Relaxed structures from a DFT study of In on Al's site near the interface of amorphous Al2O3 on amorphous InGaZnO4

They can include metastable forms and reference structures, such as a clean host or a free molecule. Learned potentials proposed many of the starting structures, and made any amorphous part.

A periodic cell (Al51Ga20In21O158Zn20), relaxed in HSE06:
270
Lattice="11 0 0 0 11 0 0 0 25.6374" pbc="T T T"
O 7.584 9.469 0.24
O 0.258 9.912 0.241
Ga 8.288 3.736 0.306
In 2.584 3.957 0.493
Zn 6.869 0.223 0.615
O 5.698 7.19 0.622
Zn 3.57 0.533 0.672
O 8.992 5.312 1.047
Ga 5.693 5.312 1.072
In 10.96 6.128 1.127
In 3.583 7.523 1.065
O 1.392 7.704 1.102
In 9.411 9.076 1.087
O 5.868 3.228 1.172
O 3.841 5.402 1.29
O 3.074 2.212 1.612
O 9.066 2.672 1.617
Zn 10.974 2.882 1.625
O 3.35 9.777 1.558
O 0.393 0.957 1.741
Zn 1.479 9.637 1.813
O 5.708 0.294 2.213
O 0.921 4.468 2.165
Ga 5.824 2.079 2.548
O 9.688 7.5 2.521
O 8.851 10.516 2.575
O 6.414 5.573 2.85
Zn 8.468 5.759 2.902
Ga 10.419 0.281 3.13
O 4.369 7.709 3.061
Ga 2.889 2.008 3.409
In 4.355 9.888 3.412
Zn 8.852 2.806 3.535
O 0.453 9.698 3.485
O 1.146 6.709 3.681
O 7.168 1.965 3.806
O 4.637 2.66 3.867
Ga 1.393 4.863 3.937
Ga 10.804 7.937 3.935
Zn 5.045 4.671 3.983
O 2.962 0.331 4.089
O 9.294 4.519 4.236
O 1.68 2.99 4.325
Zn 2.962 7.109 4.263
In 6.094 7.352 4.28
In 7.527 10.899 4.281
O 6.122 9.416 4.362
O 10.118 1.436 4.519
O 3.251 5.166 4.548
O 7.95 6.93 5.049
Zn 1.684 10.141 4.985
O 3.069 8.826 5.112
Ga 5.734 2.368 5.494
O 6.212 4.169 5.512
Zn 0.127 2.894 5.608
O 10.705 8.075 5.723
O 8.852 10.104 5.688
O 0.861 4.866 5.835
In 8.273 5.015 5.937
O 6.655 0.893 6.015
O 5.114 6.816 6.093
In 2.794 3.994 6.319
O 4.139 2.283 6.533
Zn 0.339 6.498 6.692
In 8.764 8.223 6.656
O 0.95 10.697 6.702
In 9.896 0.498 6.764
In 3.955 8.281 6.919
O 9.738 2.592 7.049
Zn 2.763 0.885 7.057
O 1.498 2.505 7.126
O 4.244 10.361 7.314
Zn 5.65 5.363 7.351
O 9.454 6.248 7.353
O 1.845 7.628 7.55
In 6.434 10.807 7.739
O 7.445 4.436 7.768
O 7.078 8.791 7.83
Ga 0.891 9.216 7.835
O 3.997 4.467 7.958
O 8.452 0.405 8.343
O 10.18 8.907 8.443
In 8.064 2.559 8.481
Ga 4.381 2.696 8.499
O 6.051 1.892 8.612
In 0.255 3.037 8.737
Zn 8.576 5.512 8.98
O 4.243 8.293 9.035
O 3.332 1.149 9.055
O 10.962 1.02 9.243
Ga 3.904 10.188 9.191
O 5.933 6.073 9.264
O 1.998 9.73 9.3
Zn 2.309 7.582 9.536
O 9.469 3.816 9.601
In 6.33 8.099 9.639
O 1.721 3.9 9.911
O 5.673 10.393 9.877
Zn 1.641 0.526 9.979
Ga 9.998 7.921 10.025
O 8.349 7.033 10.214
In 9.4 0.18 10.308
Ga 4.725 5.251 10.342
O 0.51 6.944 10.276
O 4.505 3.396 10.363
Zn 6.027 1.363 10.526
O 7.952 1.715 10.585
O 3.226 6.367 10.748
Ga 2.836 3.008 11.161
O 9.707 9.34 11.213
In 1.23 5.343 11.453
O 2.148 1.383 11.604
In 9.175 2.976 11.642
O 3.425 9.305 11.777
O 0.084 3.545 12.05
O 5.449 5.872 12.023
Zn 7.603 6.318 12.002
Ga 4.243 7.467 11.964
O 5.926 8.419 11.964
O 10.126 0.941 12.233
O 5.207 1.184 12.231
Zn 5.074 10.284 12.224
O 8.278 4.612 12.548
O 2.77 4.199 12.55
Ga 0.854 1.176 12.875
Ga 9.782 9.005 13.028
O 8.309 7.812 13.232
O 0.411 5.869 13.32
Ga 2.34 9.138 13.276
Zn 4.346 4.825 13.411
O 0.541 8.429 13.413
O 3.267 7.363 13.488
Ga 5.973 1.935 13.67
O 7.837 2.117 13.68
Ga 6.679 8.448 13.789
O 1.619 10.782 13.824
O 5.878 3.752 13.967
In 10.95 4.062 14.036
Al 7.681 4.024 14.105
O 6.264 10.198 14.077
O 0.467 2.067 14.437
Al 0.627 7.058 14.531
O 9.5 10.047 14.527
In 9.343 1.165 14.868
O 7.431 5.595 15.041
O 9.194 3.649 15.079
O 3.053 9.205 15.111
O 5.728 7.608 15.236
O 4.115 5.675 15.322
Al 3.595 7.485 15.306
O 5.335 1.441 15.376
O 10.177 7.241 15.526
O 1.924 6.694 15.623
Al 1.898 10.445 15.588
Al 6.198 10.925 15.687
O 3.016 3.342 15.754
Al 5.803 5.729 15.839
Al 9.81 8.995 15.949
Al 1.29 2.464 16.132
O 0.688 4.228 16.055
Al 2.446 5.009 16.068
Al 8.626 6.494 16.051
O 7.83 0.358 16.252
O 2.177 0.977 16.321
O 8.187 8.262 16.343
Al 4.563 2.747 16.384
O 0.423 9.681 16.351
O 10.468 1.881 16.696
Al 9.653 3.517 16.841
O 5.707 4.113 16.753
O 5.519 9.741 16.794
Al 6.513 8.225 16.942
O 8.88 5.165 17.236
O 3.903 7.653 17.266
O 7.984 2.825 17.419
O 6.626 6.395 17.383
Al 7.198 4.373 17.673
O 2.708 10.167 17.715
Al 7.862 1.14 17.845
O 2.487 5.213 17.833
Al 4.16 9.3 17.833
O 4.264 1.938 17.911
O 1.522 2.6 18.076
Al 0.956 9.598 18.074
Al 2.602 1.048 18.154
Al 2.702 6.871 18.34
O 1.353 7.953 18.533
O 10.294 3.546 18.578
O 10.195 9.112 18.611
O 6.433 0.508 18.654
Al 10.851 1.793 18.663
Al 1.131 4.315 18.666
O 6.722 8.5 18.717
O 0.849 0.218 18.839
O 9.28 0.821 18.831
O 0.102 5.769 18.9
Al 7.187 6.803 19.186
Al 9.438 5.09 19.254
Al 10.689 7.462 19.291
O 7.427 4.798 19.371
O 8.926 6.864 19.357
Al 5.084 1.517 19.467
O 4.525 9.343 19.626
Al 9.463 10.3 19.69
Al 6.348 9.966 19.808
O 3.323 0.897 19.883
O 3.432 6.741 19.944
O 5.965 2.816 20.438
O 1.865 4.258 20.355
O 5.917 6.412 20.373
O 0.442 1.925 20.459
O 7.966 10.154 20.513
Al 0.947 0.207 20.733
Al 4.813 7.779 20.747
Al 6.124 4.642 20.811
O 5.543 0.367 20.884
O 2.041 9.768 20.854
Al 3.728 10.479 20.939
O 9.75 4.739 20.971
O 0.104 7.482 21.015
Al 2.931 5.489 21.074
O 10.418 10.391 21.116
Al 1.292 3.006 21.485
O 6.165 8.803 21.461
O 4.356 4.58 21.64
Al 6.582 1.678 21.805
Al 0.047 5.793 21.837
Al 1.646 8.185 21.787
O 3.589 8.254 22.007
Al 7.571 9.619 22.142
O 8.246 2.354 22.24
O 1.814 6.292 22.171
O 7.171 4.868 22.311
Al 8.852 4.205 22.405
O 0.986 0.48 22.545
O 2.681 2.462 22.51
O 0.433 3.988 22.637
O 3.841 10.934 22.745
Al 4.131 3.375 22.918
Al 10.59 10.252 22.893
O 6.98 0.117 22.994
O 9.038 9.081 22.996
O 5.602 2.417 23.111
O 9.783 5.95 23.113
Al 2.454 0.858 23.316
O 0.747 8.867 23.283
O 5.024 6.463 23.581
Al 4.144 7.929 23.631
Al 6.567 5.773 23.718
Al 5.335 10.845 23.698
Al 9.273 7.474 23.774
Al 8.689 1.725 23.855
O 9.976 0.531 24.183
O 9.302 3.539 24.19
O 7.574 7.174 24.187
O 5.369 9.144 24.235
Al 0.089 3.92 24.328
O 4.061 3.494 24.68
O 2.829 8.063 24.757
O 2.137 0.531 24.974
Al 5.711 2.662 25.009
Al 1.04 8.402 25.013
O 6.685 4.617 25.095
O 5.177 0.831 25.169
O 7.493 1.96 25.163
O 1.006 5.118 25.206
O 10.259 7.675 25.236
Al 6.56 8.233 25.19
O 0.55 2.559 25.335
Al 0.431 0.74 25.509

A periodic cell (Al51Ga20In21O158Zn20), relaxed in HSE06:
270
Lattice="11 0 0 0 11 0 0 0 25.6374" pbc="T T T"
O 7.58 9.465 0.222
O 0.267 9.909 0.228
Ga 8.31 3.758 0.301
In 2.588 3.958 0.482
O 5.699 7.194 0.633
Zn 6.922 0.23 0.662
Zn 3.547 0.555 0.674
In 9.411 9.077 1.045
Ga 5.69 5.311 1.064
O 8.983 5.335 1.072
In 3.581 7.522 1.063
O 1.395 7.712 1.116
O 5.839 3.23 1.17
In 10.958 6.136 1.15
O 3.838 5.401 1.283
O 3.058 2.221 1.633
O 9.094 2.691 1.606
Zn 0.003 2.89 1.616
O 3.343 9.816 1.582
O 0.395 0.959 1.719
Zn 1.466 9.649 1.818
O 0.924 4.482 2.182
O 5.813 0.294 2.326
O 9.659 7.539 2.517
O 8.801 10.574 2.464
Ga 5.816 2.116 2.565
O 6.383 5.574 2.849
Zn 8.444 5.809 2.923
Ga 10.366 0.295 3.07
O 4.299 7.705 3.064
Ga 2.848 2.036 3.432
Zn 8.861 2.869 3.512
O 0.407 9.729 3.478
In 4.272 9.886 3.462
O 1.07 6.723 3.704
O 7.175 2.062 3.804
O 4.604 2.677 3.873
Ga 10.75 7.981 3.945
Zn 4.994 4.686 3.971
Ga 1.357 4.881 3.966
O 2.911 0.363 4.122
In 7.376 10.92 4.117
O 9.312 4.563 4.25
Zn 2.889 7.122 4.259
In 6.021 7.338 4.269
O 1.64 3.017 4.358
O 6.028 9.393 4.404
O 10.121 1.463 4.465
O 3.214 5.189 4.569
O 7.898 6.917 4.992
Zn 1.611 10.194 5.013
O 2.975 8.847 5.101
Ga 5.692 2.421 5.502
O 6.173 4.219 5.51
O 8.746 10.085 5.482
Zn 0.133 2.975 5.668
O 10.627 8.134 5.737
O 6.555 0.887 5.92
O 0.86 4.929 5.886
In 8.249 5.022 5.936
O 5.061 6.857 6.106
In 2.784 4.062 6.391
In 9.773 0.557 6.457
O 4.129 2.349 6.581
In 8.65 8.248 6.552
Zn 0.28 6.562 6.714
O 0.823 10.759 6.703
In 3.877 8.32 6.907
O 9.722 2.616 7.006
Zn 2.737 0.962 7.093
O 1.484 2.551 7.179
O 4.16 10.411 7.275
Zn 5.64 5.417 7.362
O 9.388 6.331 7.353
O 1.749 7.726 7.57
In 6.366 10.833 7.651
O 7.426 4.456 7.759
O 7.067 8.832 7.804
Ga 0.821 9.325 7.887
O 4.01 4.518 8.005
O 8.429 0.442 8.107
In 8.08 2.575 8.467
O 6.079 1.909 8.64
Ga 4.408 2.737 8.56
O 10.129 9.096 8.622
In 0.243 3.044 8.815
Zn 8.546 5.536 8.989
O 4.209 8.348 9.005
O 3.339 1.179 9.092
Ga 3.893 10.246 9.168
O 5.934 6.129 9.263
O 1.98 9.794 9.316
O 10.957 1.117 9.536
Zn 2.291 7.649 9.544
O 9.417 3.809 9.59
In 6.305 8.153 9.637
O 5.705 10.396 9.773
O 1.76 3.921 9.902
In 9.361 10.926 9.923
Zn 1.665 0.536 10.106
Ga 9.989 7.933 10.119
O 8.344 7.063 10.229
Ga 4.716 5.298 10.343
O 0.506 6.972 10.27
O 4.519 3.443 10.384
Zn 6.139 1.257 10.541
O 8.091 1.496 10.558
O 3.231 6.439 10.734
Ga 2.849 3.04 11.188
O 9.741 9.402 11.283
In 1.226 5.371 11.443
O 2.186 1.417 11.69
In 9.201 2.831 11.688
O 3.396 9.35 11.827
O 5.907 8.485 11.939
O 0.044 3.632 11.963
O 5.458 5.925 12.014
Zn 7.596 6.264 11.994
Ga 4.242 7.515 11.966
O 5.211 1.206 12.203
Zn 5.012 10.319 12.368
O 2.794 4.29 12.516
O 8.219 4.523 12.469
O 10.152 1.153 12.847
Ga 0.99 1.23 13.066
Ga 9.782 8.992 13.088
O 8.303 7.785 13.204
O 0.443 5.88 13.339
Ga 2.336 9.135 13.341
Zn 4.332 4.915 13.426
O 0.553 8.421 13.44
O 3.302 7.364 13.509
Ga 5.881 2.008 13.672
O 7.723 2.132 13.697
Ga 6.684 8.437 13.764
O 1.633 10.763 13.942
O 5.839 3.82 13.995
In 0.031 4.047 13.999
Al 7.689 4.003 14.075
O 6.227 10.181 14.073
O 1.147 2.422 14.389
Al 0.647 7.049 14.564
O 9.471 9.968 14.597
In 9.266 1.117 14.809
O 9.261 3.62 14.993
O 7.477 5.569 15.032
O 3.118 9.2 15.145
O 5.768 7.6 15.232
Al 3.644 7.484 15.331
O 5.296 1.441 15.376
O 4.146 5.692 15.363
O 1.957 6.71 15.65
O 10.204 7.217 15.558
Al 1.973 10.427 15.692
Al 6.172 10.926 15.674
Al 5.848 5.69 15.834
O 3.089 3.405 15.897
Al 9.848 8.962 16.014
Al 1.428 2.502 16.146
Al 2.471 5.043 16.131
Al 8.647 6.474 16.067
O 7.802 0.342 16.231
O 0.682 4.255 16.195
O 2.272 0.98 16.374
Al 4.609 2.746 16.444
O 8.223 8.235 16.386
O 0.472 9.645 16.388
O 10.556 1.852 16.533
Al 9.784 3.514 16.759
O 5.772 4.088 16.769
O 5.543 9.735 16.803
Al 6.54 8.214 16.939
O 8.927 5.126 17.218
O 3.946 7.643 17.299
O 8.068 2.784 17.359
O 6.669 6.384 17.37
Al 7.281 4.313 17.652
O 2.734 10.132 17.726
Al 7.893 1.117 17.818
O 2.529 5.229 17.89
Al 4.202 9.288 17.855
O 4.317 1.922 17.961
O 1.556 2.572 18.109
Al 0.984 9.566 18.108
Al 2.647 1.035 18.188
Al 2.748 6.878 18.381
O 10.32 3.497 18.552
Al 1.144 4.305 18.635
O 1.378 7.929 18.582
O 10.212 9.08 18.613
O 6.482 0.496 18.677
Al 10.896 1.769 18.655
O 6.74 8.482 18.724
O 9.332 0.782 18.775
O 0.883 0.193 18.854
O 0.109 5.741 18.904
Al 9.457 5.044 19.24
Al 7.207 6.774 19.163
Al 10.697 7.427 19.299
O 7.458 4.748 19.355
O 8.942 6.826 19.352
Al 5.126 1.487 19.5
O 4.558 9.328 19.645
Al 9.488 10.283 19.683
Al 6.383 9.947 19.814
O 3.355 0.861 19.913
O 3.473 6.738 19.982
O 1.87 4.254 20.355
O 5.954 6.384 20.368
O 0.455 1.903 20.468
O 5.993 2.791 20.469
O 7.997 10.152 20.524
Al 0.97 0.191 20.741
Al 6.155 4.617 20.802
Al 4.857 7.757 20.763
O 5.581 0.339 20.909
O 2.054 9.746 20.863
O 9.768 4.705 20.966
O 0.111 7.458 21.024
Al 3.751 10.435 20.969
Al 2.952 5.467 21.078
O 10.439 10.372 21.114
Al 1.304 3 21.477
O 6.209 8.774 21.473
O 4.38 4.56 21.646
Al 6.606 1.654 21.825
Al 0.068 5.768 21.828
Al 1.659 8.166 21.786
O 3.622 8.275 22.011
O 1.84 6.285 22.174
Al 7.596 9.613 22.152
O 8.263 2.342 22.257
O 7.186 4.849 22.315
Al 8.867 4.192 22.404
O 2.692 2.449 22.504
O 1 0.457 22.554
O 0.456 3.982 22.641
O 3.865 10.932 22.769
Al 4.148 3.35 22.915
Al 10.608 10.236 22.892
O 7.008 0.105 23.023
O 9.061 9.071 23.006
O 5.61 2.377 23.134
O 9.798 5.929 23.108
Al 2.468 0.851 23.313
O 0.763 8.848 23.283
O 5.039 6.467 23.586
Al 4.155 7.933 23.635
Al 6.579 5.764 23.712
Al 5.356 10.849 23.731
Al 9.289 7.455 23.767
Al 8.695 1.716 23.872
O 9.989 0.528 24.189
O 9.315 3.538 24.201
O 7.588 7.162 24.189
O 5.373 9.142 24.245
Al 0.1 3.932 24.327
O 4.068 3.478 24.678
O 2.838 8.059 24.764
O 2.143 0.535 24.971
Al 5.718 2.647 25.025
Al 1.048 8.393 25.013
O 6.695 4.616 25.102
O 5.198 0.815 25.227
O 7.504 1.961 25.183
O 1.003 5.129 25.221
O 10.272 7.66 25.232
Al 6.563 8.221 25.185
O 0.576 2.569 25.328
Al 0.435 0.743 25.492

A periodic cell (Al51Ga20In21O158Zn20, charge +1, net moment 1 μB), relaxed in HSE06:
270
Lattice="11 0 0 0 11 0 0 0 25.6374" pbc="T T T"
O 7.57 9.464 0.222
O 0.259 9.909 0.229
Ga 8.303 3.755 0.293
In 2.587 3.958 0.475
O 5.689 7.193 0.628
Zn 6.924 0.231 0.668
Zn 3.538 0.555 0.671
In 9.402 9.079 1.036
Ga 5.685 5.312 1.053
O 8.981 5.329 1.068
In 10.951 6.139 1.145
In 3.576 7.522 1.06
O 1.391 7.714 1.12
O 5.835 3.232 1.167
O 3.833 5.398 1.294
O 3.051 2.223 1.636
O 9.082 2.688 1.606
Zn 10.99 2.897 1.606
O 3.327 9.828 1.595
O 0.389 0.965 1.719
Zn 1.45 9.65 1.818
O 0.907 4.484 2.191
O 5.81 0.297 2.343
O 9.637 7.546 2.515
O 8.776 10.587 2.457
Ga 5.792 2.123 2.561
O 6.374 5.584 2.845
Zn 8.432 5.815 2.906
Ga 10.341 0.31 3.054
O 4.283 7.716 3.065
Ga 2.829 2.042 3.431
Zn 8.832 2.883 3.5
O 0.38 9.742 3.477
In 4.248 9.899 3.472
O 1.039 6.736 3.716
O 7.142 2.086 3.816
O 4.584 2.692 3.87
Zn 4.967 4.702 3.938
Ga 10.721 7.997 3.944
Ga 1.337 4.896 3.962
In 7.342 10.929 4.103
O 2.898 0.383 4.154
Zn 2.86 7.142 4.245
O 9.291 4.568 4.255
In 5.999 7.35 4.263
O 1.644 3.031 4.386
O 5.992 9.409 4.442
O 10.105 1.477 4.459
O 3.194 5.21 4.56
O 7.874 6.934 4.99
Zn 1.579 10.207 5.005
O 2.943 8.859 5.101
Ga 5.684 2.441 5.484
O 6.127 4.25 5.512
O 8.71 10.085 5.466
Zn 0.106 2.997 5.649
O 10.607 8.157 5.742
O 6.566 0.925 5.939
O 0.839 4.937 5.888
In 8.208 5.041 5.921
O 5.042 6.868 6.109
In 9.74 0.559 6.421
In 2.777 4.069 6.358
In 8.623 8.253 6.54
O 4.12 2.364 6.581
Zn 0.258 6.575 6.698
O 0.801 10.787 6.705
In 3.858 8.331 6.895
O 9.72 2.613 7.011
Zn 2.728 0.971 7.064
O 1.482 2.587 7.214
Zn 5.594 5.41 7.346
O 9.364 6.337 7.348
O 4.15 10.422 7.265
O 1.728 7.741 7.571
In 6.347 10.833 7.638
O 7.397 4.452 7.746
O 7.066 8.845 7.817
Ga 0.806 9.34 7.875
O 3.947 4.522 8.033
O 8.415 0.455 8.092
In 8.032 2.57 8.447
Ga 4.373 2.735 8.563
O 10.122 9.114 8.636
O 6.044 1.923 8.677
In 0.156 3.022 8.753
Zn 8.503 5.547 8.971
O 4.192 8.362 9.002
O 3.31 1.189 9.08
O 5.924 6.136 9.245
Ga 3.878 10.265 9.153
O 1.966 9.823 9.309
Zn 2.297 7.701 9.537
O 10.92 1.161 9.629
O 9.37 3.801 9.58
In 6.291 8.164 9.637
O 5.687 10.402 9.763
In 9.344 10.905 9.895
Zn 1.654 0.575 10.096
O 1.576 3.849 10.112
Ga 9.988 7.942 10.126
O 8.351 7.058 10.232
Ga 4.723 5.307 10.336
O 0.533 7.024 10.3
O 4.43 3.469 10.396
Zn 6.139 1.23 10.558
O 8.086 1.471 10.565
O 3.23 6.452 10.733
Ga 2.865 3.028 11.329
O 9.747 9.41 11.293
In 9.236 2.831 11.621
In 1.337 5.56 11.555
O 2.202 1.389 11.721
O 0.138 3.731 11.802
O 5.913 8.503 11.931
O 3.388 9.338 11.856
O 5.48 5.931 11.994
Zn 7.634 6.249 11.997
Ga 4.266 7.532 11.97
O 5.185 1.224 12.21
Zn 4.991 10.332 12.399
O 8.302 4.504 12.46
O 2.795 4.339 12.583
O 10.191 1.307 12.875
Ga 1.022 1.172 13.104
Ga 9.786 8.958 13.087
O 8.303 7.773 13.199
Zn 4.373 4.958 13.446
O 0.347 5.851 13.369
O 0.553 8.355 13.434
Ga 2.324 9.09 13.359
O 3.305 7.305 13.494
Ga 5.884 2.013 13.68
O 7.72 2.12 13.708
Ga 6.691 8.438 13.766
O 5.87 3.832 13.96
In 0.08 3.991 13.994
O 1.594 10.704 13.974
Al 7.723 3.991 14.062
O 6.223 10.181 14.071
O 1.268 2.435 14.344
Al 0.614 7.016 14.607
O 9.499 9.978 14.569
In 9.25 1.12 14.819
O 9.296 3.609 14.964
O 7.496 5.56 15.014
O 3.122 9.166 15.129
O 5.765 7.592 15.216
Al 3.659 7.459 15.333
O 5.308 1.442 15.38
O 4.167 5.676 15.38
O 1.966 6.681 15.632
O 10.188 7.219 15.596
Al 1.99 10.389 15.732
Al 6.172 10.92 15.678
Al 5.875 5.674 15.832
O 3.113 3.394 15.912
Al 9.838 8.976 16.012
Al 1.457 2.487 16.138
Al 2.486 5.026 16.137
Al 8.621 6.477 16.097
O 7.809 0.308 16.232
O 0.7 4.238 16.151
O 2.293 0.965 16.363
O 8.207 8.262 16.357
O 0.468 9.629 16.396
O 10.584 1.845 16.477
Al 4.625 2.735 16.462
Al 9.811 3.502 16.741
O 5.798 4.074 16.765
O 5.528 9.729 16.797
Al 6.537 8.22 16.933
O 8.936 5.098 17.205
O 8.093 2.749 17.329
O 6.712 6.389 17.34
O 3.95 7.624 17.298
Al 7.308 4.269 17.651
O 2.727 10.104 17.695
Al 7.903 1.091 17.819
O 2.528 5.215 17.892
Al 4.201 9.27 17.861
O 4.324 1.907 17.969
O 1.563 2.559 18.099
Al 0.976 9.547 18.119
Al 2.652 1.02 18.188
Al 2.754 6.862 18.39
O 10.332 3.478 18.537
O 1.381 7.91 18.58
O 10.215 9.067 18.622
O 6.488 0.481 18.674
Al 10.911 1.756 18.671
Al 1.159 4.288 18.657
O 6.74 8.472 18.716
O 9.35 0.766 18.763
O 0.899 0.184 18.85
O 0.116 5.719 18.908
Al 9.464 5.026 19.238
Al 7.213 6.763 19.152
O 7.467 4.727 19.344
O 8.948 6.808 19.328
Al 10.702 7.409 19.299
Al 5.129 1.467 19.508
O 4.557 9.312 19.643
Al 9.49 10.271 19.688
Al 6.385 9.932 19.817
O 3.358 0.834 19.909
O 3.478 6.722 19.987
O 1.882 4.237 20.364
O 5.958 6.366 20.35
O 0.465 1.895 20.467
O 5.995 2.776 20.468
O 7.999 10.146 20.524
Al 0.977 0.18 20.744
Al 6.156 4.602 20.798
Al 4.864 7.74 20.766
O 5.583 0.321 20.91
O 2.05 9.73 20.857
O 9.77 4.693 20.964
O 0.108 7.445 21.024
Al 3.751 10.409 20.977
Al 2.957 5.457 21.088
O 10.442 10.37 21.115
Al 1.307 2.988 21.488
O 6.217 8.757 21.465
O 4.386 4.55 21.647
Al 6.608 1.641 21.827
Al 0.068 5.759 21.832
Al 1.655 8.156 21.787
O 3.626 8.279 22.006
O 1.841 6.28 22.176
Al 7.597 9.605 22.154
O 8.263 2.335 22.255
O 7.185 4.843 22.31
Al 8.864 4.184 22.402
O 2.696 2.44 22.507
O 1.003 0.452 22.552
O 0.459 3.978 22.643
O 3.865 10.924 22.772
Al 4.152 3.34 22.916
Al 10.607 10.232 22.892
O 7.009 0.098 23.024
O 9.063 9.065 23.005
O 5.608 2.361 23.135
O 9.797 5.92 23.109
Al 2.47 0.843 23.315
O 0.762 8.844 23.282
O 5.037 6.468 23.573
Al 4.153 7.934 23.633
Al 6.576 5.763 23.704
Al 5.357 10.85 23.736
Al 9.288 7.449 23.765
Al 8.693 1.71 23.87
O 9.99 0.526 24.188
O 9.312 3.533 24.199
O 7.586 7.159 24.187
O 5.372 9.141 24.241
Al 0.096 3.933 24.327
O 4.069 3.475 24.678
O 2.836 8.059 24.765
O 2.138 0.531 24.972
Al 5.717 2.641 25.024
Al 1.045 8.393 25.013
O 6.691 4.617 25.097
O 5.197 0.811 25.236
O 7.502 1.959 25.183
O 1.002 5.128 25.224
O 10.271 7.657 25.231
Al 6.559 8.219 25.18
O 0.574 2.571 25.328
Al 0.43 0.744 25.489
